Relaxed surfaces of Ba3Ag4Bi4 (Immm)

Miller indices refer to the conventional cell with roughly a = 5.2 Å, b = 7.9 Å, c = 16.9 Å. A slab's termination, or an adsorbate's site, needn't be the most stable one. Unless it was free, the lattice is the bulk crystal's, which may come from another functional.

A (125) slab (20 Ag, 15 Ba and 20 Bi atoms), relaxed in r2SCAN+rVV10 with the first 21 atoms held:
55
Lattice="11.957 0 0 -4.2159 12.1186 0 0 0 28.0125" pbc="T T F"
Ag 1.248 6.334 11.818
Bi 6.223 3.118 11.99
Bi -0.827 4.093 11.957
Ag -1.178 11.656 12.404
Ba 2.546 3.076 12.507
Ba 8.934 0.917 13.254
Ag 8.442 4.456 13.356
Bi 5.257 0.876 13.77
Bi -3.866 12.019 13.803
Ag 6.016 9.778 13.942
Ba 1.967 9.667 14.006
Ag -2.082 9.557 14.07
Bi 2.893 6.34 14.242
Bi 7.8 7.316 14.209
Ag -0.292 2.76 14.656
Ba -0.784 6.299 14.759
Ba 5.603 4.14 15.506
Ag 5.111 7.679 15.608
Bi 1.927 4.098 16.022
Bi 8.977 3.123 16.055
Ag 6.902 0.881 16.194
Ag 5.518 5.352 8.784
Ba -0.586 6.677 8.928
Bi 7.917 6.722 8.983
Bi 2.714 5.736 9.113
Ag 1.123 3.426 9.637
Ba 8.695 3.363 9.561
Bi 5.265 12.092 9.591
Bi 2.394 0.745 9.722
Ag 4.113 3.107 9.708
Ba 1.535 11.904 10.269
Ag 2.326 8.386 10.485
Ba 8.066 10 10.703
Ag -0.305 1.348 10.929
Bi 4.422 9.966 11.483
Ag 9.093 6.585 11.613
Bi -0.524 8.82 11.571
Ba 5.381 6.603 11.71
Ba 2.768 0.613 16.303
Ag 11.014 0.631 16.399
Bi 4.457 10.514 16.442
Bi -0.489 9.368 16.529
Ag 8.454 5.868 17.083
Ba 7.824 9.334 17.309
Ag 1.608 10.948 17.527
Ba 2.399 7.431 17.743
Ag 4.037 4.109 18.304
Bi 5.756 6.471 18.291
Ag 7.026 3.79 18.375
Bi -1.332 7.242 18.422
Ba -0.546 3.853 18.452
Bi 5.435 1.48 18.9
Bi 0.233 0.494 19.029
Ba 8.735 0.539 19.084
Ag 2.632 1.864 19.228

A (116) slab (20 Ag, 15 Ba and 20 Bi atoms), relaxed in r2SCAN+rVV10 with the first 18 atoms held:
55
Lattice="9.2194 0 0 4.0281 15.2619 0 0 0 27.1606" pbc="T T F"
Ag 1.997 4.88 11.431
Ag 2.612 8.61 12.244
Ag 4.343 3.552 12.289
Bi 9.219 7.033 12.282
Ba 6.049 9.59 12.303
Bi 6.236 13.291 12.538
Ba 12.099 12.582 12.997
Bi 8.742 11.873 13.455
Ba 4.901 0.312 13.69
Ag 8.337 1.292 13.75
Bi 1.73 2.869 13.711
Ag 6.607 6.35 13.705
Bi 6.34 3.444 14.601
Ag 8.953 5.022 14.563
Ba 3.17 6.002 14.622
Ag 5.492 15.226 14.608
Bi 3.357 9.703 14.858
Ba 9.219 8.994 15.316
Bi 8.024 5.298 7.799
Ba 4.684 4.589 8.455
Bi 1.289 3.943 8.767
Ba 10.414 7.561 9.001
Bi 7.633 9.917 9.014
Ag 4.911 8.792 9.412
Ag 7.082 7.07 9.845
Bi 11.968 10.61 9.844
Ag 5.59 11.696 9.909
Ba 9.003 13.053 9.946
Ag 12.643 13.36 9.852
Bi 4.972 1.588 10.163
Ba 1.64 1.049 10.719
Bi 7.492 0.295 11.145
Ba 7.781 3.93 11.244
Bi 4.595 6.451 11.439
Ag 9.407 9.893 11.397
Ba 5.969 11.948 15.804
Bi 5.874 8.267 15.999
Bi 12.037 14.608 16.034
Ag 3.829 2.973 16.146
Ag 9.309 12.815 16.201
Ag 6.12 1.406 16.716
Ag 11.807 11.649 16.886
Ba 9.817 2.389 16.996
Bi 7.582 15.217 17.048
Bi 9.74 5.971 17.218
Ba 6.328 5.234 17.565
Ag 4.953 14.228 17.967
Bi 3.007 4.685 18.341
Ag 8.468 8.155 18.389
Ba 3.031 8.506 18.362
Ag 6.428 9.985 18.419
Bi 9.333 10.847 18.631
Ag 7.189 12.747 18.706
Ba 10.666 13.914 19.164
Bi 4.336 11.746 19.29

A (111) slab (24 Ag, 18 Ba and 24 Bi atoms), relaxed in r2SCAN+rVV10 with the first 26 atoms held:
66
Lattice="9.2194 0 0 2.8793 17.1106 0 0 0 29.0663" pbc="T T F"
Bi 1.626 9.3 12.248
Bi 7.489 5.591 12.332
Bi 2.879 4.565 12.597
Bi 8.742 0.856 12.681
Ba 4.319 11.759 12.948
Ag 3.146 15.141 12.892
Ag 10.101 6.725 13.43
Ba 2.879 1.067 13.499
Ag 7.756 12.52 13.568
Ba 4.319 7.485 14.05
Ag 5.492 4.103 14.106
Bi 6.236 1.278 14.316
Bi 5.759 14.68 14.401
Bi 7.011 9.945 14.75
Bi 10.368 13.653 14.665
Ba 8.929 3.737 15.016
Ag 7.756 7.12 14.96
Ag 8.371 15.814 15.498
Ag 3.146 4.498 15.637
Ba 10.368 10.156 15.567
Ba 11.808 16.574 16.118
Ag 3.761 13.192 16.174
Bi 4.506 10.366 16.385
Bi 1.149 6.658 16.469
Bi 5.759 5.632 16.734
Bi 2.402 1.923 16.818
Bi 8.143 8.257 8.001
Bi 8.971 3.462 8.767
Ag 6.777 10.516 8.797
Ba 10.415 10.888 8.912
Ba 0.358 0.011 9.227
Ag 7.459 5.917 9.394
Ba 1.524 6.398 9.784
Ag 4.749 12.08 9.804
Bi 3.698 0.176 10.038
Ag 2.291 2.622 10.234
Bi 4.044 9 10.272
Bi 2.596 13.81 10.344
Bi 7.482 12.693 10.568
Ba 6.007 2.757 10.795
Ag 4.977 6.342 10.987
Ag 5.414 14.87 11.216
Ba 7.48 9.016 11.474
Ag 9.382 3.531 11.634
Ba 8.938 15.509 11.954
Ag 10.092 12.121 12.102
Ag 6.035 16.212 16.964
Ba 7.188 12.825 17.112
Ag 3.866 7.691 17.433
Ba 5.768 2.206 17.592
Ag 10.713 13.463 17.85
Ag 8.271 4.881 18.08
Ba 7.241 8.466 18.271
Bi 8.645 15.64 18.499
Bi 4.312 14.523 18.722
Bi 9.204 2.223 18.794
Ag 1.737 8.6 18.833
Bi 9.55 11.047 19.028
Ba 2.504 4.824 19.282
Ag 11.378 16.253 19.263
Ag 5.789 5.305 19.673
Ba 3.67 11.212 19.839
Ba 2.832 0.334 20.154
Ag 6.471 0.707 20.269
Bi 4.276 7.761 20.3
Bi 5.104 2.965 21.065

A (101) slab (24 Ag, 18 Ba and 24 Bi atoms), relaxed in r2SCAN+rVV10:
66
Lattice="9.4804 0 0 -3.3148 13.9927 0 0 0 30.5595" pbc="T T F"
Ba 9.465 0.02 8.175
Ba 3.652 2.805 8.691
Ba 6.382 9.172 8.682
Bi -0.127 12.767 8.849
Bi 6.2 5.585 9.02
Ag 5.826 0.059 9.664
Ag 6.937 2.791 9.735
Ag -0.691 6.929 9.801
Ag 0.296 9.93 9.812
Bi 3.168 9.286 9.987
Bi 1.666 5.302 10.065
Bi 0.309 2.595 10.306
Bi 4.512 11.998 10.301
Ag -2.059 11.821 10.979
Ag 2.231 0.491 11.116
Ag 4.319 4.848 11.32
Ag 5.129 7.483 11.267
Bi 4.911 1.918 11.795
Bi -1.567 8.931 11.814
Ba 7.707 5.007 12.239
Ba 1.313 11.991 12.18
Ba 8.131 0.595 12.725
Ba 1.685 7.618 12.743
Ba 2.044 3.308 13.42
Ba 5.114 10.253 13.446
Bi -1.557 13.193 13.863
Bi 4.843 6.241 13.975
Ag 5.495 3.296 14.419
Ag 4.354 0.673 14.466
Ag -0.907 10.297 14.455
Ag 7.434 7.706 14.584
Bi 8.292 3.031 15.264
Bi 0.072 5.816 15.296
Bi 1.897 10.033 15.279
Bi 3.151 12.807 15.281
Ag 0.929 1.141 15.975
Ag 2.869 5.551 16.141
Ag 4.009 8.174 16.093
Ag 5.955 12.543 16.104
Bi 3.52 2.606 16.584
Bi 6.606 9.647 16.696
Ba 6.32 5.539 17.139
Ba -0.065 12.587 17.114
Ba 6.678 1.229 17.816
Ba 0.232 8.252 17.834
Ba 0.656 3.84 18.321
Ba 3.736 10.849 18.38
Bi -2.865 13.908 18.746
Bi 3.452 6.929 18.765
Ag 4.044 3.999 19.239
Ag 3.234 1.364 19.293
Ag 6.132 8.356 19.444
Ag -2.373 11.019 19.581
Bi -1.426 6.252 20.253
Bi 0.537 10.842 20.258
Bi 6.697 3.545 20.494
Bi 1.88 13.554 20.573
Ag 4.752 12.91 20.748
Ag -0.426 1.918 20.759
Ag 1.426 6.056 20.825
Ag 2.537 8.788 20.896
Bi 2.164 3.262 21.539
Bi 5.175 10.073 21.711
Ba 4.711 6.042 21.868
Ba -1.333 13.668 21.878
Ba -1.102 8.827 22.384

A (015) slab (16 Ag, 12 Ba and 16 Bi atoms), relaxed in r2SCAN+rVV10 with the first 18 atoms held:
44
Lattice="5.1522 0 0 2.5761 20.8317 0 0 0 27.0102" pbc="T T F"
Ba 2.576 11.613 11.48
Bi 2.576 15.679 11.711
Ag 5.152 14.054 11.905
Ba 2.576 7.228 11.985
Ag 5.152 0.402 12.065
Bi 5.152 19.608 12.259
Ba 2.576 2.843 12.489
Bi 5.152 9.349 12.904
Ag 5.152 16.649 13.029
Ag 5.152 4.821 13.981
Bi 5.152 12.122 14.106
Ba 2.576 18.628 14.521
Bi 5.152 1.863 14.751
Ag 2.576 0.237 14.945
Ba 2.576 14.243 15.025
Ag 5.152 7.417 15.106
Bi 2.576 5.791 15.299
Ba 2.576 9.858 15.53
Bi 2.576 18.688 7.969
Ag 2.576 11.314 8.308
Bi 2.576 8.459 8.366
Ba 2.576 4.864 8.572
Ba 5.152 20.802 8.88
Ag 5.152 10.129 9.124
Bi 5.152 12.952 9.096
Ag 2.576 14.123 9.2
Ba 5.152 16.644 9.27
Ag 5.152 7.441 9.473
Bi 5.152 2.332 9.649
Ag 2.576 18.711 10.799
Bi 5.152 5.026 11.052
Bi 5.152 16.445 15.958
Ag 2.576 2.76 16.211
Bi 5.152 19.138 17.361
Ag 5.152 14.03 17.537
Ba 5.152 4.827 17.74
Ag 2.576 7.347 17.81
Bi 5.152 8.518 17.914
Ag 5.152 11.342 17.886
Ba 5.152 0.669 18.13
Ba 2.576 16.607 18.439
Bi 2.576 13.012 18.644
Ag 2.576 10.157 18.702
Bi 2.576 2.783 19.041

A (130) slab (20 Ag, 15 Ba and 20 Bi atoms), relaxed in r2SCAN+rVV10:
55
Lattice="11.957 0 0 0.4776 11.9474 0 0 0 27.2215" pbc="T T F"
Bi 2.555 2.447 7.82
Ba 6.049 2.76 8.138
Ba 0.052 0.051 8.807
Bi 3.115 9.405 8.934
Bi 9.466 2.645 9.058
Ag 0.471 3.566 9.302
Ag 3.536 0.351 9.37
Ag 8.23 0.155 9.603
Ag 0.712 8.159 9.648
Bi 10.029 9.529 9.793
Bi 5.906 5.687 10.119
Ba 6.391 9.209 10.107
Ba 9.468 5.979 10.161
Ag 3.511 7.272 11.039
Ba 3.433 3.436 11.211
Ag 7.351 3.357 11.247
Bi 5.82 0.635 11.297
Bi 0.779 5.781 11.393
Ag 10.977 3.03 11.532
Ag 3.463 10.689 11.484
Bi 0.956 0.857 12.216
Ba 9.219 0.401 12.646
Bi 9.081 8.76 12.579
Ba 0.721 9.195 12.653
Ag 6.813 10.441 13.448
Bi 9.129 3.888 13.598
Ba 6.66 6.399 13.611
Ag 10.652 6.45 13.566
Bi 4.192 8.911 13.624
Ag 2.668 6.349 13.656
Ag 6.507 2.357 13.774
Ba 3.624 0.45 14.576
Ba 0.642 3.604 14.568
Bi 4.239 4.039 14.642
Bi 12.364 11.941 15.006
Ag 9.857 2.109 15.737
Ag 2.344 9.769 15.69
Bi 0.584 7.017 15.829
Bi 7.022 0.216 15.924
Ag 5.97 9.441 15.974
Ba 9.888 9.362 16.01
Ag 9.809 5.526 16.183
Ba 6.929 3.59 17.115
Ba 3.853 6.82 17.061
Bi 7.414 7.111 17.102
Bi 3.291 3.269 17.428
Ag 4.612 0.696 17.618
Ag 0.651 4.64 17.574
Ag 9.307 0.5 17.851
Ag 0.893 9.233 17.92
Bi 3.855 10.154 18.163
Bi 10.206 3.394 18.288
Ba 0.833 0.8 18.414
Ba 7.271 10.039 19.084
Bi 10.766 10.352 19.401

A (130) slab (32 Ag, 24 Ba and 32 Bi atoms), relaxed in r2SCAN+rVV10:
88
Lattice="11.957 0 0 0.4776 11.9474 0 0 0 34.0745" pbc="T T F"
Bi 2.53 2.392 7.889
Ba 6.037 2.718 8.196
Ba 0.026 0.022 8.74
Bi 3.095 9.417 9.03
Bi 9.467 2.634 9.137
Ag 0.436 3.486 9.377
Ag 3.449 0.32 9.506
Ag 8.216 0.124 9.55
Ag 0.678 8.131 9.621
Bi 10.033 9.53 9.764
Ba 6.419 9.215 9.996
Bi 5.92 5.697 10.081
Ba 9.493 5.994 10.072
Ag 3.599 7.331 11.082
Ba 3.44 3.475 11.195
Bi 5.825 0.623 11.298
Ag 7.434 3.436 11.264
Bi 0.777 5.782 11.394
Ag 3.713 10.614 11.642
Ag 10.978 3.164 11.671
Bi 1.009 0.904 12.149
Ba 9.238 0.422 12.555
Bi 9.087 8.762 12.558
Ba 0.781 9.221 12.584
Ag 10.645 6.411 13.444
Ag 6.75 10.386 13.387
Ba 6.637 6.397 13.472
Ag 2.65 6.331 13.612
Ag 6.447 2.349 13.677
Bi 9.093 3.804 13.792
Bi 4.129 8.889 13.872
Bi 4.248 4.066 14.558
Ba 3.642 0.456 14.685
Ba 0.607 3.634 14.71
Bi 0.006 0.026 14.916
Bi 7.02 0.262 15.83
Ag 9.772 1.721 15.82
Bi 0.55 7 15.851
Ba 9.989 9.601 15.882
Ag 2.079 9.727 15.853
Ag 9.865 5.61 16.068
Ag 6.002 9.649 16.071
Bi 7.556 7.27 16.81
Ba 6.974 3.624 17.039
Ba 3.902 6.826 17.035
Bi 3.32 3.18 17.264
Ag 4.874 0.801 18.004
Ag 1.011 4.84 18.006
Ag 8.797 0.723 18.222
Ba 0.887 0.849 18.193
Bi 10.326 3.45 18.223
Bi 3.856 10.188 18.245
Ag 1.104 8.729 18.255
Bi 10.87 10.424 19.158
Ba 10.269 6.816 19.365
Ba 7.234 9.994 19.389
Bi 6.628 6.384 19.516
Bi 6.747 1.561 20.203
Bi 1.784 6.646 20.283
Ag 4.429 8.101 20.397
Ag 8.227 4.119 20.462
Ag 0.231 4.039 20.631
Ba 4.239 4.053 20.603
Ag 4.126 0.064 20.688
Ba 10.095 1.229 21.49
Bi 1.789 1.688 21.517
Ba 1.638 10.028 21.52
Bi 9.867 9.545 21.926
Ag 11.855 7.286 22.403
Ag 7.641 11.783 22.432
Bi 10.099 4.668 22.68
Ag 3.442 7.014 22.811
Bi 5.051 9.827 22.777
Ba 7.436 6.975 22.88
Ag 7.277 3.119 22.993
Ba 1.383 4.456 24.002
Bi 4.956 4.753 23.993
Ba 4.457 1.235 24.078
Bi 0.843 0.92 24.31
Ag 10.199 2.319 24.453
Ag 2.66 10.326 24.524
Ag 7.427 10.13 24.568
Ag 10.44 6.964 24.698
Bi 1.409 7.816 24.938
Bi 7.781 1.033 25.044
Ba 10.85 10.428 25.334
Ba 4.839 7.732 25.879
Bi 8.346 8.058 26.185

A (211) slab (20 Ag, 15 Ba and 20 Bi atoms), relaxed in r2SCAN+rVV10 with the first 19 atoms held:
55
Lattice="9.4804 0 0 1.9148 14.2519 0 0 0 27.2325" pbc="T T F"
Bi 8.154 9.361 11.728
Bi 2.147 12.826 11.931
Ag 2.307 0.638 12.054
Ba 4.611 3.379 12.087
Ba 8.467 5.426 12.73
Ag 1.291 8.167 12.763
Bi 3.365 10.231 12.886
Bi 6.839 13.696 13.09
Ba 8.08 1.119 13.616
Ag 6.164 10.753 13.576
Ag 2.431 5.737 13.657
Bi 1.757 2.795 14.143
Bi 5.23 6.26 14.347
Ag 7.304 8.324 14.469
Ba 9.608 11.065 14.502
Ba 3.984 13.112 15.146
Ag 4.374 1.6 15.178
Bi 6.448 3.665 15.301
Bi 9.922 7.129 15.505
Bi 4.553 9.454 7.904
Ba 9.948 4.266 8.106
Bi 8.42 12.25 8.385
Ag 3.34 7.058 8.477
Ba 11.177 14.247 8.8
Ag 7.168 9.658 8.918
Bi 6.601 5.128 8.959
Ag 3.815 4.374 9.098
Bi 2.982 1.621 9.238
Ba 1.414 9.883 9.625
Ag 5.745 0.493 9.889
Ag 8.381 7.134 9.88
Ba 5.366 12.147 10.236
Bi 7.744 2.662 10.4
Bi 1.752 6.076 10.662
Ba 5.047 7.727 11.125
Ag 1.128 3.008 11.203
Ag 8.787 12.47 11.235
Ag 9.289 4.021 15.997
Ag 7.467 13.483 16.029
Ba 3.548 8.764 16.108
Bi 6.843 10.415 16.57
Bi 10.332 13.829 16.833
Ba 3.229 4.343 16.997
Ag 0.936 1.746 17.343
Ag 9.695 9.356 17.353
Ba 7.181 6.607 17.607
Bi 3.698 0.618 17.994
Ag 4.78 12.116 18.135
Ag 1.427 6.832 18.314
Bi 1.994 11.362 18.274
Ba 6.899 2.243 18.433
Bi 9.656 4.241 18.847
Ag 5.255 9.433 18.756
Ba 8.127 12.225 19.126
Bi 4.042 7.037 19.329
